Relaxed surfaces of Zr4In5 (I4/mmm)

Miller indices refer to the conventional cell with roughly a = 9.7 Å, c = 4.2 Å. A slab's termination, or an adsorbate's site, needn't be the most stable one. Unless it was free, the lattice is the bulk crystal's, which may come from another functional.

A (301) slab (20 In and 16 Zr atoms), relaxed in r2SCAN:
36
Lattice="9.3371 0 0 4.0997 8.3889 0 0 0 22.8509" pbc="T T F"
In 4.157 0.663 7.258
In 2.421 3.444 7.258
In 5.569 3.477 7.398
In 8.71 3.284 7.472
In 6.775 6.383 7.472
Zr 7.197 0.603 7.67
Zr 3.702 6.201 7.67
Zr 1.029 0.642 7.804
Zr 9.911 6.188 7.779
In 2.771 1.73 10.061
In 5.895 1.728 10.137
In 8.869 1.771 10.123
Zr 10.416 4.404 10.125
In 4.141 4.537 10.137
Zr 7.264 4.535 10.117
In 5.485 7.191 10.123
Zr 8.53 7.424 10.125
Zr 11.716 7.315 10.194
Zr 7.64 2.671 12.726
Zr 4.453 2.78 12.657
In 10.685 2.905 12.728
Zr 8.906 5.56 12.733
In 12.029 5.558 12.714
Zr 5.754 5.691 12.726
In 7.301 8.324 12.728
In 10.275 8.367 12.714
In 13.399 8.365 12.79
Zr 1.704 1.064 15.047
Zr 6.259 3.907 15.072
Zr 4.873 1.103 15.181
Zr 3.131 3.894 15.181
In 9.395 3.712 15.379
In 7.46 6.811 15.379
In 10.601 6.618 15.452
In 7.913 1.043 15.593
In 4.412 6.651 15.593

A (411) slab (50 In and 40 Zr atoms), relaxed in r2SCAN:
90
Lattice="10.7153 0 0 -4.3644 18.1571 0 0 0 25.4372" pbc="T T F"
In 2.851 2.606 7.667
In 1.344 8.551 7.695
In 0.667 11.483 7.689
In -0.961 6.639 8.245
Zr 0.575 0.641 8.315
Zr -1.601 9.691 8.341
In -3.06 15.758 8.273
Zr 0.06 3.652 8.468
Zr -2.128 12.763 8.512
In 7.591 4.563 8.639
In 5.416 13.67 8.689
Zr 8.432 1.634 9.038
Zr 6.211 10.694 9.013
Zr 6.946 7.609 9.173
Zr 4.805 16.723 9.179
In 3.96 8.552 9.271
In 5.378 2.497 9.362
In 4.562 5.564 9.372
In 3.193 11.593 9.392
In 2.394 14.675 9.352
In 1.817 17.665 9.443
In 3.057 0.569 10.212
Zr 1.601 6.685 10.234
Zr -0.575 15.737 10.317
Zr 2.431 3.642 10.408
In 0.779 9.736 10.41
Zr 0.253 12.752 10.364
Zr -0.871 4.848 11.019
In -1.372 7.847 10.958
In -3.53 16.957 10.975
Zr -0.016 1.752 11.082
Zr -2.213 10.84 11.095
Zr -3.058 13.955 11.059
In 6.915 5.839 11.638
In 7.67 2.808 11.697
In 6.111 8.956 11.653
In 5.498 11.889 11.68
In 4.736 14.951 11.663
In 3.919 18.049 11.683
Zr 5.318 0.885 12.335
Zr 3.985 6.917 12.291
Zr 3.155 9.954 12.332
Zr 1.788 15.983 12.336
In 4.611 3.926 12.403
In 2.439 12.965 12.355
In 2.335 1.96 13.034
Zr 1.627 5.001 13.103
Zr 0.793 8.06 13.101
In 0.142 11.078 13.082
Zr -0.574 14.089 13.105
Zr -1.404 17.126 13.146
In -0.724 3.078 13.74
In 0.031 0.047 13.799
In -1.338 5.994 13.755
In -2.155 9.092 13.774
In -2.917 12.154 13.758
In -3.53 15.087 13.785
Zr 4.794 13.203 14.342
Zr 7.817 1.038 14.418
Zr 6.962 4.134 14.355
Zr 5.639 10.088 14.378
In 6.111 7.086 14.462
In 3.953 16.196 14.479
Zr 4.515 2.244 15.03
In 1.802 14.307 15.028
Zr 3.156 8.306 15.12
Zr 2.328 11.291 15.073
In 3.888 5.317 15.225
Zr 0.98 17.358 15.203
In 0.764 6.378 15.995
In -0.612 12.45 16.045
In 2.384 0.322 16.066
In 1.567 3.389 16.075
In 0.187 9.368 16.085
In -1.379 15.491 16.167
Zr 8.491 7.32 16.258
Zr 6.35 16.434 16.264
Zr 9.229 4.252 16.399
Zr 7.085 13.349 16.424
In 7.881 10.373 16.748
In 10.069 1.323 16.798
Zr 4.709 11.28 16.925
Zr 6.886 2.234 16.97
Zr 6.37 5.245 17.122
Zr 4.182 14.352 17.096
In 5.641 8.285 17.164
In 3.542 17.404 17.192
In 1.914 12.56 17.748
In 1.237 15.492 17.743
In 4.095 3.28 17.77
